Relaxed structures from a DFT study of interstitial H in amorphous In-Ga-Zn oxide (In:Ga:Zn = 1:1:4)

They can include metastable forms and reference structures, such as a clean host or a free molecule. Learned potentials proposed many of the starting structures, and made any amorphous part.

A periodic cell (Ga12HIn12O84Zn48, charge +1), relaxed in r2SCAN:
157
Lattice="12.4251 0 0 0 12.4251 0 0 0 12.4251" pbc="T T T"
Zn 5.934 9.245 0.209
O 4 0.698 0.252
Zn 3.921 4.573 0.277
Zn 10.705 3.346 0.514
O 9.972 10.19 0.637
O 2.342 10.856 0.624
O 5.53 3.593 0.723
O 2.082 3.651 0.655
Zn 7.481 4.165 0.731
Ga 10.667 8.521 0.814
Ga 1.232 12.408 0.834
O 11.225 5.175 0.987
In 0.923 5.579 1.064
O 3.004 6.127 1.096
O 4.322 8.543 1.125
O 0.041 8.551 1.185
O 11.841 12.199 1.182
H 6.47 0.914 1.395
Zn 7.629 7.131 1.446
O 8.948 0.19 1.603
O 7.231 9.108 1.582
O 9.616 7.287 1.674
Zn 8.454 10.632 1.682
O 10.608 2.45 2.147
Zn 4.189 0.679 2.205
O 1.744 0.964 2.237
Zn 3.446 10.028 2.217
Ga 10.623 0.658 2.283
O 6.179 1.134 2.308
Ga 2.104 2.78 2.283
Zn 5.736 3.183 2.741
O 7.771 4.216 2.651
Zn 10.82 6.066 2.707
In 4.141 7.01 2.678
O 3.812 2.517 2.946
O 6.283 6.819 2.907
O 0.397 6.483 2.962
Zn 7.711 0.385 3.33
In 0.64 8.578 3.329
Zn 9.272 3.266 3.355
O 1.068 3.749 3.407
O 2.798 8.588 3.381
Zn 6.669 8.817 3.447
O 3.811 11.594 3.366
O 7.937 10.915 3.497
O 0.71 10.667 3.586
Zn 1.875 12.125 3.911
O 10.775 0.26 4.038
O 11.034 8.87 4.028
Zn 7.1 5.401 4.093
O 3.407 5.805 4.165
Zn 1.511 5.465 4.297
O 9.804 6.107 4.334
O 8.157 1.858 4.445
O 5.788 3.89 4.579
Zn 0.11 2.691 4.722
In 11.362 10.839 4.715
Zn 3.244 2.3 4.794
O 10.676 3.289 4.787
O 5.46 9.111 4.91
O 1.568 1.252 5.036
Ga 9.81 7.839 4.962
O 8.085 8.566 5.029
Zn 4.795 11.805 5.141
Zn 9.876 1.495 5.271
Ga 8.015 10.485 5.266
In 3.433 8.797 5.416
Zn 6.549 2.271 5.505
Zn 10.822 5.045 5.615
O 4.776 1.377 5.696
O 6.706 11.746 5.7
In 4.58 5.122 5.837
O 0.308 5.737 5.933
O 1.322 8.664 5.853
O 6.861 5.896 6.046
O 2.877 3.79 6.113
O 9.66 10.684 6.117
O 3.263 10.838 6.176
O 4.309 7.155 6.434
O 12.421 11.6 6.433
In 6.401 7.906 6.54
Zn 0.053 7.56 6.743
O 10.478 7.795 6.716
O 0.22 2.889 6.833
Zn 1.387 10.324 6.858
In 0.98 0.97 7.093
O 10.267 1.234 7.077
Zn 3.988 2.408 7.23
O 7.264 2.828 7.281
Zn 7.828 4.766 7.311
O 9.786 4.872 7.312
In 1.372 4.607 7.401
Zn 6.926 11.6 7.549
Zn 10.768 11.867 7.473
O 7.279 9.577 7.584
Zn 9.269 9.173 7.656
Zn 10.967 3.257 7.79
O 2.944 0.875 7.902
Zn 3.853 11.442 7.942
Zn 8.668 1.775 8.03
O 4.663 4.093 7.999
Zn 3.95 7.27 8.338
O 4.033 9.263 8.505
In 10.45 6.414 8.62
O 2.473 6.035 8.664
O 5.878 7.323 8.737
O 12.171 4.782 8.757
O 12.226 7.674 8.82
O 1.138 10.378 8.82
O 10.344 10.532 8.845
O 8.02 0.155 8.886
Zn 6.134 3.185 8.893
O 5.531 11.522 8.87
O 12.421 0.579 9.002
O 8.921 7.755 9.051
O 9.885 2.624 9.32
O 7.376 4.626 9.433
Zn 11.889 9.467 9.434
In 5.991 9.445 9.478
Zn 3.586 4.655 9.624
Zn 3.382 1.414 9.75
Zn 2.717 9.66 9.758
Zn 1.25 6.941 9.932
Ga 9.13 11.507 9.868
O 2.505 3.109 10.025
O 5.259 1.912 10.054
Ga 0.988 11.895 10.09
Zn 6.37 0.212 10.194
Zn 11.238 1.571 10.194
O 2.905 11.785 10.203
Zn 8.893 3.874 10.391
O 10.238 5.34 10.524
In 6.476 6.203 10.467
O 8.011 10.266 10.522
Ga 11.976 4.672 10.578
Ga 8.646 8.537 10.697
O 10.058 0.131 11.13
O 4.451 5.761 11.096
O 2.202 8.339 11.056
O 6.825 8.159 11.154
O 12.351 10.579 11.156
O 11.913 3.012 11.388
O 0.784 5.751 11.386
O 4.982 10.284 11.357
Zn 1.448 2.62 11.534
O 10.205 8 11.501
O 1.047 0.697 11.585
Ga 3.76 11.522 11.853
O 6.839 0.646 11.975
Zn 5.4 1.98 12.058
Zn 3.557 7.381 12.08
O 8.845 3.094 12.193
Ga 11.021 11.376 12.202
O 7.751 5.897 12.307
Zn 9.785 6.133 12.262
Zn 1.141 9.381 12.318
Zn 8.601 1.174 12.377

A periodic cell (Ga12HIn12O84Zn48, charge +1), relaxed in HSE06:
157
Lattice="12.4251 0 0 0 12.4251 0 0 0 12.4251" pbc="T T T"
O 4.006 0.681 0.249
Zn 5.925 9.23 0.206
Zn 3.919 4.575 0.27
Zn 10.7 3.357 0.519
O 9.975 10.205 0.637
O 2.337 10.858 0.629
O 5.522 3.584 0.708
O 2.065 3.659 0.678
Zn 7.472 4.17 0.73
Ga 10.657 8.536 0.806
Ga 1.234 12.408 0.834
O 11.235 5.183 0.978
In 0.929 5.571 1.05
O 3.005 6.125 1.099
O 4.316 8.541 1.137
O 0.024 8.583 1.185
O 11.841 12.212 1.176
H 6.459 0.907 1.382
Zn 7.633 7.138 1.438
O 8.955 0.197 1.599
O 7.224 9.108 1.577
O 9.622 7.3 1.669
Zn 8.447 10.633 1.674
O 10.597 2.45 2.147
Zn 4.188 0.68 2.202
O 1.741 0.968 2.232
Zn 3.438 10.028 2.231
Ga 10.626 0.662 2.281
O 6.176 1.132 2.292
Ga 2.1 2.78 2.294
Zn 5.733 3.179 2.736
O 7.746 4.199 2.656
Zn 10.845 6.1 2.692
In 4.13 7.017 2.676
O 3.807 2.513 2.947
O 0.423 6.499 2.93
O 6.267 6.815 2.888
Zn 7.714 0.396 3.305
In 0.64 8.593 3.3
Zn 9.257 3.251 3.36
O 1.083 3.746 3.429
O 2.789 8.586 3.392
Zn 6.676 8.797 3.448
O 3.811 11.6 3.368
O 7.927 10.926 3.484
O 0.719 10.667 3.597
Zn 1.877 12.138 3.908
O 10.772 0.248 4.029
O 11.061 8.881 4.042
Zn 7.057 5.402 4.082
O 3.413 5.824 4.168
Zn 1.515 5.479 4.282
O 9.841 6.132 4.324
O 8.152 1.847 4.45
O 5.765 3.895 4.586
Zn 0.117 2.705 4.744
In 11.38 10.847 4.715
Zn 3.247 2.308 4.799
O 10.674 3.289 4.795
O 5.455 9.064 4.907
Ga 9.824 7.855 4.96
O 8.098 8.576 5.017
O 1.573 1.253 5.052
Ga 8.025 10.49 5.241
Zn 4.793 11.814 5.151
Zn 9.882 1.492 5.263
In 3.434 8.79 5.42
Zn 6.551 2.289 5.519
Zn 10.812 5.053 5.61
O 4.778 1.383 5.704
O 6.702 11.71 5.714
In 4.566 5.125 5.837
O 0.314 5.739 5.928
O 1.347 8.664 5.886
O 6.858 5.903 6.045
O 2.877 3.8 6.126
O 9.665 10.683 6.095
O 3.288 10.823 6.194
O 4.305 7.147 6.435
O 0.006 11.606 6.434
In 6.391 7.898 6.535
Zn 0.056 7.561 6.737
O 10.484 7.8 6.71
O 0.23 2.888 6.848
Zn 1.402 10.331 6.861
In 0.982 0.974 7.102
O 10.262 1.232 7.072
Zn 3.981 2.408 7.232
O 7.277 2.837 7.288
Zn 7.831 4.777 7.317
O 9.794 4.889 7.317
In 1.362 4.618 7.388
Zn 10.759 11.86 7.446
O 7.271 9.535 7.596
Zn 6.934 11.548 7.56
Zn 9.264 9.161 7.65
Zn 10.967 3.264 7.789
O 2.936 0.879 7.916
Zn 8.671 1.764 8.034
O 4.66 4.088 8.002
Zn 3.853 11.442 7.962
Zn 3.946 7.263 8.333
O 4.022 9.245 8.53
In 10.461 6.417 8.622
O 2.466 6.021 8.659
O 5.872 7.313 8.743
O 12.181 4.782 8.759
O 12.22 7.675 8.821
O 1.141 10.388 8.825
O 10.34 10.535 8.832
O 8.026 0.138 8.879
Zn 6.137 3.197 8.891
O 5.537 11.49 8.878
O 0.013 0.594 9.009
O 8.94 7.746 9.051
O 9.886 2.629 9.316
O 7.372 4.634 9.45
Zn 11.893 9.48 9.418
In 5.974 9.423 9.479
Zn 3.579 4.652 9.619
Zn 3.392 1.411 9.762
Zn 2.711 9.661 9.774
Zn 1.244 6.931 9.928
Ga 9.132 11.497 9.866
O 5.279 1.897 10.04
O 2.544 3.101 10.086
Ga 0.989 11.901 10.092
Zn 6.382 0.206 10.182
Zn 11.234 1.571 10.191
O 2.901 11.78 10.212
Zn 8.903 3.884 10.39
O 10.248 5.347 10.518
In 6.466 6.203 10.467
O 8.015 10.258 10.514
Ga 11.975 4.668 10.576
Ga 8.639 8.533 10.682
O 10.057 0.123 11.121
O 4.454 5.767 11.094
O 6.824 8.152 11.142
O 2.187 8.332 11.062
O 12.348 10.591 11.154
O 11.909 3.014 11.386
O 0.782 5.742 11.385
O 4.961 10.265 11.359
O 10.186 8.008 11.507
O 1.056 0.695 11.591
Zn 1.438 2.623 11.553
Ga 3.755 11.511 11.857
O 6.842 0.635 11.973
Zn 5.403 1.964 12.047
Zn 3.547 7.381 12.086
O 8.843 3.099 12.193
Ga 11.023 11.386 12.202
O 7.749 5.899 12.306
Zn 9.786 6.142 12.257
Zn 1.131 9.391 12.311
Zn 8.596 1.177 12.373

A periodic cell (Ga12In12O84Zn48), relaxed in r2SCAN:
156
Lattice="12.4251 0 0 0 12.4251 0 0 0 12.4251" pbc="T T T"
Zn 5.913 9.158 0.231
O 4.06 0.595 0.316
Zn 5.716 1.685 0.322
Zn 3.892 4.491 0.255
Zn 10.699 3.326 0.539
O 9.943 10.148 0.614
O 2.321 10.799 0.64
O 2.038 3.606 0.729
O 5.517 3.622 0.844
Zn 7.46 4.153 0.832
Ga 10.658 8.486 0.814
Ga 1.203 12.339 0.857
O 11.213 5.156 0.994
In 0.907 5.542 1.093
O 2.986 6.071 1.099
O 0.028 8.518 1.186
O 4.299 8.483 1.154
O 11.803 12.148 1.169
O 8.938 0.192 1.478
Zn 7.625 7.051 1.492
O 7.215 9.06 1.607
O 9.602 7.272 1.685
Zn 8.44 10.59 1.666
O 10.66 2.422 2.17
Zn 3.422 9.964 2.231
Zn 4.192 0.636 2.314
Ga 10.583 0.63 2.256
O 1.694 0.903 2.258
O 6.054 1.319 2.279
Ga 2.007 2.725 2.354
O 8.096 4.525 2.628
Zn 10.756 6.014 2.711
In 4.103 6.931 2.695
Zn 5.507 3.173 2.829
O 6.233 6.786 2.919
O 0.374 6.453 2.978
Zn 7.585 0.51 3.06
O 3.67 2.46 3.076
In 0.621 8.539 3.329
Zn 9.332 3.299 3.36
O 0.97 3.725 3.445
O 2.778 8.519 3.402
Zn 6.613 8.751 3.446
O 7.908 11.056 3.407
O 3.786 11.518 3.396
O 0.716 10.627 3.567
Zn 1.872 12.082 3.93
O 10.757 0.235 4.01
O 11.023 8.88 4.005
Zn 7.159 5.4 4.09
O 3.381 5.709 4.185
O 8.159 1.86 4.328
Zn 1.478 5.43 4.308
O 9.856 6.134 4.388
O 5.836 3.92 4.564
In 11.376 10.835 4.699
Zn 0.056 2.631 4.755
O 10.65 3.271 4.844
Zn 3.185 2.213 4.942
O 5.436 9.109 4.914
Ga 9.808 7.871 4.966
O 8.085 8.619 4.956
O 1.492 1.19 5.051
Ga 8.037 10.546 5.133
Zn 4.807 11.752 5.141
Zn 9.807 1.45 5.237
Zn 6.574 2.237 5.436
In 3.413 8.773 5.432
Zn 10.861 5.041 5.626
O 4.806 1.343 5.716
O 6.697 11.705 5.681
In 4.571 5.066 5.869
O 1.304 8.643 5.871
O 0.327 5.722 5.966
O 6.921 5.936 6.014
O 9.637 10.685 6.065
O 2.906 3.686 6.223
O 3.24 10.812 6.165
O 4.311 7.126 6.414
In 6.385 7.902 6.527
O 12.385 11.541 6.454
O 10.472 7.825 6.721
Zn 0.04 7.541 6.765
O 0.206 2.863 6.855
Zn 1.381 10.299 6.882
O 10.279 1.214 7.036
In 0.92 0.926 7.111
O 7.359 2.887 7.159
Zn 7.908 4.803 7.224
O 9.843 4.888 7.332
Zn 4.171 2.273 7.38
In 1.385 4.561 7.412
Zn 10.693 11.828 7.436
Zn 6.912 11.461 7.51
O 7.269 9.49 7.625
Zn 9.242 9.141 7.656
Zn 10.96 3.243 7.801
O 2.845 0.791 7.909
Zn 3.821 11.432 7.931
Zn 8.662 1.761 7.978
O 4.728 4.276 7.957
Zn 3.947 7.206 8.326
O 3.99 9.199 8.481
O 8.041 0.093 8.743
O 2.457 5.995 8.681
In 10.458 6.4 8.671
Zn 6.218 3.326 8.779
O 12.199 4.732 8.792
O 5.856 7.289 8.766
O 12.222 7.654 8.838
O 1.138 10.355 8.843
O 10.314 10.502 8.828
O 5.509 11.403 8.834
O 12.409 0.555 9.037
O 8.922 7.725 9.072
O 5.149 1.803 9.162
O 9.855 2.592 9.313
O 7.443 4.651 9.428
Zn 11.873 9.461 9.421
In 5.955 9.391 9.503
Zn 3.629 4.63 9.596
Zn 3.334 1.349 9.772
Zn 2.726 9.622 9.771
Ga 9.079 11.491 9.838
Zn 6.276 0.398 9.879
Zn 1.246 6.903 9.947
Ga 0.988 11.867 10.108
Zn 11.22 1.552 10.186
O 2.663 3.078 10.222
O 2.91 11.757 10.239
Zn 8.889 3.836 10.427
O 10.249 5.301 10.545
In 6.473 6.173 10.488
O 8.003 10.245 10.54
Ga 11.984 4.635 10.608
Ga 8.642 8.521 10.709
O 10.045 0.099 11.086
O 4.452 5.727 11.118
O 2.192 8.299 11.066
O 6.83 8.129 11.171
O 12.332 10.547 11.158
O 11.911 2.967 11.402
O 0.787 5.718 11.411
O 4.92 10.164 11.371
O 6.91 0.911 11.531
O 10.198 7.956 11.505
O 1.058 0.654 11.615
Zn 1.445 2.576 11.598
Ga 3.766 11.46 11.883
Zn 3.544 7.329 12.092
O 8.848 3.113 12.243
Ga 10.983 11.345 12.179
Zn 8.609 1.175 12.276
O 7.73 5.861 12.313
Zn 9.751 6.092 12.275
Zn 1.123 9.341 12.313

A periodic cell (Ga12HIn12O84Zn48, charge -1), relaxed in r2SCAN:
157
Lattice="12.4251 0 0 0 12.4251 0 0 0 12.4251" pbc="T T T"
Zn 4.105 4.457 0.161
O 4.129 0.535 0.337
Zn 5.881 9.172 0.29
Zn 5.722 1.711 0.379
Zn 10.886 3.378 0.556
O 2.297 10.859 0.638
Ga 1.332 0.118 0.691
O 10.168 10.23 0.847
O 11.888 0.044 0.923
Zn 7.608 4.179 0.878
Ga 10.682 8.475 0.939
O 1.172 3.626 0.988
O 5.715 3.674 0.959
O 11.047 5.299 1.012
In 0.774 5.741 1.133
O 3.034 5.891 1.081
O 4.255 8.446 1.149
O 0.079 8.329 1.2
O 8.986 0.241 1.435
Zn 7.527 7.174 1.378
O 7.158 9.188 1.689
Zn 8.511 10.588 1.713
O 9.442 7.447 1.787
Ga 10.652 0.707 2.183
O 10.692 2.506 2.203
Zn 3.39 9.953 2.221
Zn 4.147 0.653 2.339
O 1.707 0.918 2.252
O 6.049 1.287 2.328
Ga 1.88 2.776 2.404
Zn 10.093 5.805 2.629
O 8.322 4.664 2.677
In 4.054 6.844 2.694
Zn 5.477 3.174 2.863
O 6.219 6.786 2.886
Zn 7.615 0.5 3.045
O 3.636 2.517 2.97
O 0.606 6.416 3.098
Zn 9.363 3.243 3.442
O 2.835 8.498 3.421
O 3.757 11.496 3.384
In 0.648 8.469 3.457
Zn 6.593 8.694 3.496
O 8.226 11.15 3.484
O 0.697 10.578 3.551
O 10.884 0.299 3.942
O 1.306 3.558 3.947
Zn 1.834 12.061 3.889
O 11.017 8.869 3.994
Zn 7.154 5.426 4.09
O 8.171 1.864 4.335
O 3.474 5.679 4.301
Zn 1.555 5.425 4.471
O 9.895 6.127 4.479
O 5.891 3.925 4.575
In 11.321 10.838 4.634
Zn 3.056 2.396 4.881
Zn 0.03 2.522 4.901
O 10.673 3.238 4.936
Ga 9.837 7.872 4.993
O 8.092 8.608 4.979
O 5.476 9.212 4.951
O 1.532 1.09 5.124
Zn 4.77 11.694 5.129
Zn 9.817 1.37 5.218
Ga 8.024 10.536 5.168
Zn 6.535 2.19 5.41
In 3.447 8.774 5.437
O 4.746 1.293 5.585
Zn 10.977 5.041 5.643
O 6.696 11.745 5.644
O 1.29 8.566 5.817
In 4.659 5.09 5.984
O 6.915 5.964 6.02
O 0.423 5.626 6.126
O 9.648 10.679 6.066
O 3.226 10.767 6.219
O 4.376 7.203 6.434
O 12.333 11.489 6.419
O 3.138 3.541 6.505
In 6.425 7.959 6.577
O 10.502 7.83 6.75
Zn 1.329 10.24 6.813
Zn 0.13 7.449 6.868
O 10.21 1.184 7.034
O 0.229 2.781 6.968
In 0.886 0.822 7.135
O 7.225 2.879 7.173
Zn 7.883 4.784 7.22
Zn 4.108 1.885 7.302
O 9.804 4.878 7.291
Zn 10.674 11.809 7.441
Zn 6.856 11.539 7.491
O 7.311 9.598 7.61
In 1.477 4.395 7.66
Zn 9.257 9.16 7.663
Zn 10.937 3.261 7.78
Zn 8.61 1.81 7.966
O 2.735 0.633 8.084
O 4.86 4.881 8.144
Zn 3.721 11.261 8.09
Zn 4.054 7.175 8.351
In 10.425 6.402 8.62
O 4.002 9.211 8.57
Zn 6.029 3.462 8.705
O 2.409 6.157 8.692
O 7.968 0.158 8.757
O 12.108 4.8 8.756
O 5.974 7.461 8.78
O 1.084 10.29 8.771
O 5.486 11.5 8.847
O 12.174 7.672 8.884
O 10.264 10.521 8.857
O 12.335 0.453 9.049
O 4.913 1.951 9.143
O 8.931 7.763 9.109
O 9.831 2.6 9.29
O 7.436 4.624 9.429
Zn 11.827 9.487 9.421
In 5.972 9.494 9.568
O 2.197 3.4 9.672
Zn 3.581 4.802 9.655
Zn 3.04 1.648 9.765
Zn 2.599 9.45 9.773
Ga 9.018 11.542 9.82
Zn 6.159 0.56 9.854
Zn 1.18 6.911 9.999
Ga 1.043 11.839 10.062
Zn 11.208 1.558 10.151
O 2.865 11.424 10.256
Zn 8.867 3.818 10.448
In 6.534 6.223 10.422
O 10.192 5.336 10.506
Ga 11.917 4.643 10.56
O 7.992 10.287 10.585
Ga 8.642 8.564 10.739
O 10.005 0.106 11.072
O 4.53 5.827 11.102
O 2.124 8.254 11.176
O 12.368 10.607 11.174
O 11.909 2.966 11.321
O 6.868 8.136 11.264
O 1.456 0.866 11.417
O 6.901 1.201 11.423
O 0.715 5.694 11.431
O 5.055 10.247 11.42
Zn 1.542 2.947 11.607
O 10.179 8.05 11.6
H 3.379 3.154 11.893
Ga 3.773 11.437 11.862
Zn 3.522 7.271 12.124
Zn 8.603 1.235 12.245
Zn 9.72 6.158 12.201
Ga 10.995 11.397 12.168
O 8.967 3.152 12.279
O 7.742 5.88 12.318
Zn 1.098 9.389 12.4

A periodic cell (Ga12HIn12O84Zn48, charge -1), relaxed in HSE06:
157
Lattice="12.4251 0 0 0 12.4251 0 0 0 12.4251" pbc="T T T"
Zn 4.113 4.459 0.152
O 4.116 0.531 0.35
Zn 5.858 9.16 0.277
Zn 5.703 1.717 0.376
Zn 10.853 3.376 0.557
O 2.294 10.852 0.647
Ga 1.305 0.085 0.728
O 10.111 10.226 0.802
Zn 7.605 4.195 0.88
Ga 10.663 8.491 0.933
O 1.217 3.605 0.977
O 5.717 3.679 0.962
O 11.058 5.289 1.016
O 11.867 12.412 0.964
In 0.789 5.685 1.134
O 3.044 5.883 1.085
O 0.047 8.4 1.222
O 4.241 8.44 1.155
O 8.966 0.242 1.443
Zn 7.529 7.176 1.372
O 7.146 9.166 1.658
Zn 8.477 10.593 1.696
O 9.445 7.45 1.783
Ga 10.63 0.688 2.189
O 10.685 2.482 2.197
Zn 3.382 9.951 2.234
Zn 4.161 0.642 2.344
O 1.678 0.906 2.272
O 6.042 1.298 2.324
Ga 1.875 2.752 2.408
Zn 10.085 5.815 2.623
O 8.33 4.665 2.685
In 4.049 6.849 2.69
Zn 5.457 3.168 2.862
O 6.204 6.788 2.874
Zn 7.604 0.509 3.048
O 3.623 2.499 2.973
O 0.645 6.432 3.059
Zn 9.365 3.232 3.441
In 0.648 8.476 3.428
O 2.832 8.494 3.428
O 3.764 11.495 3.394
Zn 6.609 8.7 3.484
O 8.078 11.114 3.453
O 0.722 10.573 3.584
O 10.825 0.245 3.936
O 1.301 3.568 3.927
Zn 1.849 12.072 3.908
O 11.043 8.878 4.011
Zn 7.125 5.436 4.075
O 8.175 1.861 4.337
O 3.483 5.698 4.302
Zn 1.562 5.435 4.456
O 9.933 6.149 4.475
O 5.873 3.938 4.573
In 11.358 10.832 4.651
Zn 3.058 2.399 4.881
Zn 0.054 2.559 4.934
O 10.682 3.239 4.936
O 5.478 9.176 4.946
Ga 9.85 7.885 4.995
O 8.109 8.612 4.971
O 1.53 1.101 5.147
Zn 4.784 11.701 5.137
Zn 9.831 1.371 5.214
Ga 8.025 10.534 5.156
Zn 6.547 2.222 5.413
In 3.449 8.772 5.43
O 4.764 1.303 5.572
Zn 10.974 5.048 5.645
O 6.7 11.722 5.673
O 1.31 8.571 5.836
In 4.651 5.104 5.982
O 6.914 5.978 6.017
O 9.653 10.685 6.034
O 0.436 5.621 6.124
O 3.25 10.752 6.23
O 4.369 7.209 6.436
O 12.349 11.497 6.432
O 3.131 3.556 6.498
In 6.413 7.957 6.567
O 10.511 7.837 6.749
Zn 1.349 10.243 6.824
Zn 0.138 7.447 6.859
O 10.213 1.184 7.032
O 0.238 2.785 6.989
In 0.89 0.829 7.154
O 7.256 2.901 7.168
Zn 7.9 4.809 7.214
Zn 4.115 1.895 7.276
O 9.822 4.9 7.304
Zn 10.663 11.804 7.413
Zn 6.879 11.503 7.511
O 7.317 9.566 7.603
In 1.479 4.402 7.66
Zn 9.256 9.145 7.666
Zn 10.947 3.278 7.796
Zn 8.622 1.806 7.968
O 2.75 0.64 8.062
O 4.852 4.874 8.126
Zn 3.732 11.259 8.099
Zn 4.047 7.185 8.348
In 10.444 6.41 8.634
O 3.995 9.207 8.604
Zn 6.048 3.481 8.68
O 2.408 6.147 8.696
O 7.979 0.155 8.76
O 12.125 4.809 8.769
O 5.97 7.461 8.778
O 1.097 10.313 8.786
O 10.262 10.528 8.843
O 12.177 7.68 8.883
O 5.499 11.477 8.855
O 12.359 0.477 9.061
O 4.952 1.949 9.106
O 8.948 7.752 9.113
O 9.835 2.607 9.29
O 7.431 4.64 9.442
Zn 11.838 9.505 9.405
Zn 3.582 4.802 9.65
In 5.961 9.48 9.572
Zn 3.089 1.673 9.716
O 2.201 3.389 9.671
Zn 6.173 0.556 9.842
Zn 2.604 9.487 9.805
Ga 9.021 11.534 9.82
Zn 1.179 6.91 10
Ga 1.037 11.856 10.087
Zn 11.202 1.559 10.159
O 2.864 11.469 10.266
Zn 8.876 3.835 10.444
In 6.524 6.23 10.417
O 10.21 5.338 10.507
Ga 11.929 4.643 10.571
O 7.992 10.274 10.562
Ga 8.637 8.556 10.732
O 10.002 0.099 11.072
O 4.533 5.833 11.095
O 6.861 8.135 11.245
O 2.117 8.258 11.176
O 12.356 10.611 11.173
O 11.902 2.972 11.328
O 6.882 1.164 11.44
O 0.711 5.703 11.444
O 5.025 10.24 11.417
O 1.397 0.835 11.47
Zn 1.534 2.89 11.601
O 10.164 8.044 11.603
H 3.424 3.136 11.84
Ga 3.762 11.442 11.873
Zn 3.508 7.264 12.13
Zn 8.585 1.23 12.247
Zn 9.73 6.158 12.201
Ga 10.984 11.391 12.168
O 8.949 3.149 12.273
O 7.747 5.888 12.31
Zn 1.087 9.389 12.394

A periodic cell (Ga12In12O84Zn48), relaxed in r2SCAN:
156
Lattice="12.4251 0 0 0 12.4251 0 0 0 12.4251" pbc="T T T"
Zn 5.888 9.214 0.242
O 4.087 0.62 0.323
Zn 5.735 1.715 0.33
Zn 3.9 4.522 0.314
Zn 10.703 3.351 0.518
O 9.934 10.14 0.571
O 2.324 10.812 0.637
O 2.021 3.637 0.729
Ga 10.653 8.476 0.826
O 5.552 3.66 0.888
Zn 7.492 4.19 0.856
Ga 1.201 12.35 0.856
O 11.12 5.211 1.004
In 0.835 5.646 1.134
O 2.976 6.077 1.129
O 0.025 8.466 1.183
O 4.306 8.477 1.157
O 11.804 12.13 1.159
O 8.964 0.227 1.428
Zn 7.523 7.181 1.352
O 9.473 7.366 1.666
O 7.149 9.177 1.662
Zn 8.475 10.603 1.674
O 10.707 2.435 2.146
Ga 10.604 0.642 2.238
Zn 3.429 9.948 2.22
Zn 4.219 0.639 2.319
O 1.689 0.912 2.259
O 6.095 1.324 2.279
Ga 2.009 2.734 2.334
O 8.322 4.638 2.612
Zn 10.164 5.793 2.605
In 4.096 6.907 2.722
Zn 5.5 3.179 2.845
O 6.25 6.786 2.885
Zn 7.625 0.506 3.044
O 3.685 2.466 3.047
O 0.53 6.466 3.028
Zn 9.383 3.231 3.376
In 0.632 8.518 3.356
O 2.817 8.512 3.416
O 3.806 11.505 3.358
O 1.068 3.693 3.539
Zn 6.608 8.713 3.478
O 8.237 11.149 3.45
O 0.742 10.614 3.559
Zn 1.901 12.071 3.932
O 10.877 0.306 4
O 11.027 8.904 3.984
Zn 7.224 5.442 4.073
O 8.212 1.868 4.311
Zn 1.54 5.439 4.33
O 3.464 5.665 4.26
O 9.839 6.139 4.438
O 5.93 3.95 4.539
In 11.383 10.856 4.667
Zn 0.077 2.585 4.756
Zn 3.189 2.28 4.912
O 10.694 3.269 4.862
O 5.46 9.197 4.924
Ga 9.844 7.887 4.962
O 8.105 8.628 4.95
O 1.549 1.181 5.061
Ga 8.093 10.544 5.139
Zn 4.852 11.652 5.084
Zn 9.85 1.433 5.242
Zn 6.608 2.235 5.394
In 3.426 8.775 5.435
O 4.851 1.288 5.567
Zn 10.946 5.054 5.6
O 6.748 11.722 5.622
In 4.686 5.096 5.939
O 1.307 8.629 5.862
O 0.407 5.69 6.009
O 6.942 5.978 6.011
O 9.688 10.688 6.081
O 3.238 10.799 6.124
O 3.143 3.563 6.428
O 4.371 7.19 6.419
O 12.396 11.54 6.439
In 6.421 7.962 6.55
O 10.508 7.832 6.718
Zn 0.086 7.51 6.794
O 0.274 2.859 6.863
Zn 1.374 10.284 6.87
O 10.294 1.231 7.046
In 0.932 0.904 7.103
O 7.336 2.927 7.129
Zn 7.957 4.84 7.209
Zn 4.21 1.944 7.27
O 9.888 4.898 7.308
Zn 10.721 11.842 7.442
In 1.476 4.524 7.456
Zn 6.919 11.514 7.466
Zn 9.282 9.169 7.648
O 7.318 9.564 7.597
Zn 11.013 3.265 7.799
O 2.834 0.656 7.912
Zn 3.808 11.291 7.94
Zn 8.668 1.826 7.959
O 4.854 4.826 8.112
Zn 4.04 7.143 8.337
O 4.001 9.241 8.495
O 8.038 0.149 8.716
Zn 6.121 3.486 8.653
O 2.44 6.048 8.704
In 10.461 6.418 8.653
O 12.241 4.718 8.791
O 5.925 7.437 8.803
O 1.146 10.35 8.842
O 10.322 10.528 8.842
O 5.523 11.478 8.803
O 12.22 7.662 8.852
O 12.417 0.554 9.035
O 5.096 1.911 9.03
O 8.938 7.76 9.064
O 9.871 2.616 9.3
O 7.466 4.683 9.405
Zn 11.874 9.471 9.428
In 5.987 9.482 9.527
Zn 3.614 4.673 9.646
Zn 3.293 1.365 9.723
Zn 6.26 0.526 9.796
Zn 2.71 9.58 9.781
Ga 9.062 11.527 9.807
Zn 1.233 6.914 9.977
Ga 0.999 11.871 10.11
Zn 11.227 1.564 10.173
O 2.622 3.097 10.161
O 2.911 11.778 10.25
Zn 8.874 3.841 10.413
O 10.252 5.305 10.507
In 6.475 6.206 10.456
O 7.986 10.27 10.503
Ga 11.988 4.643 10.598
Ga 8.652 8.55 10.706
O 10.034 0.115 11.067
O 2.184 8.302 11.101
O 4.469 5.754 11.161
O 6.871 8.144 11.248
O 12.338 10.559 11.159
O 6.898 1.066 11.439
O 11.912 2.979 11.398
O 0.749 5.74 11.448
O 4.937 10.217 11.367
O 10.209 7.965 11.496
O 1.063 0.676 11.615
Zn 1.452 2.602 11.601
Ga 3.761 11.494 11.884
Zn 3.547 7.329 12.117
Zn 8.598 1.203 12.235
O 8.851 3.143 12.243
Zn 9.72 6.122 12.201
Ga 10.971 11.356 12.159
O 7.717 5.866 12.297
Zn 1.108 9.355 12.337
